Relaxed surfaces of Zn5Fe2 (R-3m)

Miller indices refer to the conventional cell with roughly a = 2.6 Å, c = 47.5 Å. A slab's termination, or an adsorbate's site, needn't be the most stable one. Unless it was free, the lattice is the bulk crystal's, which may come from another functional.

A (0001) slab (2 Fe and 5 Zn atoms, net moment 5.6 μB), relaxed in r2SCAN with the first 3 atoms held:
7
Lattice="2.5879 0 0 -1.2939 2.2412 0 0 0 28.0807" pbc="T T F"
Fe 1.294 0.747 11.67
Fe 0 0 13.81
Zn 0 1.494 15.99
Zn 0 0 7.008
Zn 0 1.494 9.476
Zn 1.294 0.747 18.379
Zn 0 0 20.875
